Relaxed point defects in Sr2CuTeF3 (P4/nmm)

Each is one defect in a periodic cell, named by the atoms that it adds and removes. Nearby atoms may have rearranged, and its site needn't be the most stable one. Unless it was free, the lattice is the bulk crystal's, which may come from another functional.

O in place of one F atom (Cu16F47OSr32Te16, charge -1), relaxed in r2SCAN:
112
Lattice="8.3345 8.3345 0 -8.3345 8.3345 0 0 0 15.1314" pbc="T T T"
F 1.043 7.295 0.001
F 5.209 7.296 0.001
F 3.126 9.376 0.005
F 1.042 11.456 0.001
F 5.209 11.457 0.001
Sr -3.123 5.211 1.431
Sr 1.04 5.206 1.431
Sr 1.026 9.376 1.44
Sr 5.225 9.376 1.44
Sr -3.124 13.54 1.431
Sr 1.041 13.547 1.431
Sr -7.192 9.377 1.488
Sr -3.225 9.374 1.488
F 0.96 3.178 2.845
F 3.126 5.214 2.826
F -3.044 7.239 2.845
O -5.209 9.376 2.818
F -3.043 11.508 2.843
F 3.125 13.538 2.826
F 0.959 15.578 2.844
F -1.041 5.208 2.852
F 1.047 7.292 2.852
F 5.205 7.293 2.851
F -1.033 9.374 2.87
F 3.126 9.376 2.853
F 7.284 9.378 2.87
F 1.046 11.46 2.851
F 5.205 11.46 2.852
F -1.042 13.543 2.852
Sr -5.209 7.414 4.119
Sr -5.209 11.338 4.119
Sr 3.126 7.276 4.243
Sr 3.125 11.475 4.243
Sr -1.048 3.127 4.253
Sr -1.036 7.29 4.252
Sr 7.286 7.291 4.251
Sr -1.035 11.461 4.252
Te -3.134 5.22 5.932
Te 1.052 5.198 5.93
Te 5.2 5.2 5.932
Te 1.047 9.377 5.938
Te 5.205 9.374 5.938
Te 1.051 13.554 5.933
Te 1.017 1.04 5.966
Te -3.1 9.377 5.967
Cu -1.041 5.209 7.526
Cu 3.125 5.211 7.547
Cu -5.21 9.376 7.531
Cu 3.126 9.375 7.548
Cu -1.042 13.544 7.527
Cu 3.125 13.541 7.547
Cu -3.12 3.134 7.576
Cu 1.039 3.128 7.602
Cu -3.122 7.29 7.602
Cu 1.038 7.283 7.576
Cu 5.214 7.284 7.576
Cu -1.03 9.375 7.567
Cu 7.281 9.375 7.567
Cu -3.122 11.463 7.603
Cu 1.038 11.469 7.574
Cu 1.039 15.624 7.603
Te -1.05 3.132 9.21
Te 3.124 3.129 9.21
Te -5.207 7.288 9.209
Te -1.032 7.285 9.211
Te 3.127 7.294 9.205
Te 7.282 7.284 9.212
Te -1.03 11.467 9.211
Te 3.124 11.457 9.205
Sr 1.039 1.041 10.867
Sr -3.123 5.206 10.888
Sr 1.041 5.211 10.887
Sr 5.21 5.21 10.887
Sr -3.122 9.376 10.866
Sr 1.041 9.376 10.886
Sr 5.211 9.375 10.887
Sr 1.041 13.541 10.887
F -5.209 9.376 12.225
F -1.039 1.041 12.276
F 1.038 3.124 12.272
F -1.041 5.208 12.289
F 3.125 5.218 12.276
F -3.12 7.293 12.272
F 1.041 7.295 12.29
F 5.21 7.295 12.29
F -1.044 9.376 12.276
F 3.126 9.376 12.284
F -3.121 11.458 12.272
F 1.041 11.457 12.29
F 5.211 11.456 12.29
F -1.042 13.543 12.289
F 3.127 13.533 12.276
F 1.038 15.627 12.272
Sr -1.031 3.115 13.713
Sr -5.208 7.294 13.688
Sr -1.052 7.302 13.713
Sr 3.126 7.294 13.707
Sr -5.21 11.457 13.688
Sr -1.052 11.45 13.714
Sr 3.126 11.457 13.707
Sr -1.031 15.636 13.713
F -5.209 9.376 15
F 1.051 3.142 15.119
F -1.041 5.209 15.127
F 3.124 5.218 15.117
F -3.135 7.275 15.119
F -1.024 9.375 15.122
F 7.276 9.376 15.121
F -3.137 11.476 15.119
F -1.041 13.543 15.127
F 3.128 13.534 15.117
F 1.054 15.61 15.119
